Relaxed structures from a DFT study of the gas-phase protolysis Pt(MeCp)(CH3)3 + HCl → Pt(MeCp)(CH3)2Cl + CH4

They can include metastable forms and fragments. Learned potentials proposed many of the starting structures.

An intermediate (9 C, 1 Cl, 17 H and 1 Pt atoms, singlet), relaxed in ωB97X-D3(BJ):
28
pbc="F F F"
Pt -0.342 0.26 -0.062
C -2.373 0.559 0.085
H -2.911 -0.371 -0.147
H -2.656 0.886 1.093
H -2.66 1.336 -0.64
C -0.231 2.429 1.115
H -0.984 2.371 1.907
H -0.66 2.795 0.177
H 0.591 3.099 1.407
C -0.609 -0.777 1.694
H -1.153 -0.162 2.422
H -1.171 -1.702 1.503
H 0.409 -0.968 2.06
C 1.789 -2.312 -0.091
H 2.354 -1.808 0.711
H 1.043 -2.987 0.352
H 2.483 -2.915 -0.698
C 1.136 -1.27 -0.941
C 1.664 -0.018 -1.27
H 2.602 0.378 -0.88
C 0.716 0.699 -2.12
H 0.874 1.694 -2.536
C -0.412 -0.1 -2.301
H -1.308 0.15 -2.868
C -0.238 -1.285 -1.455
H -0.912 -2.141 -1.421
Cl 2.504 0.666 1.751
H 0.455 1.495 1.153
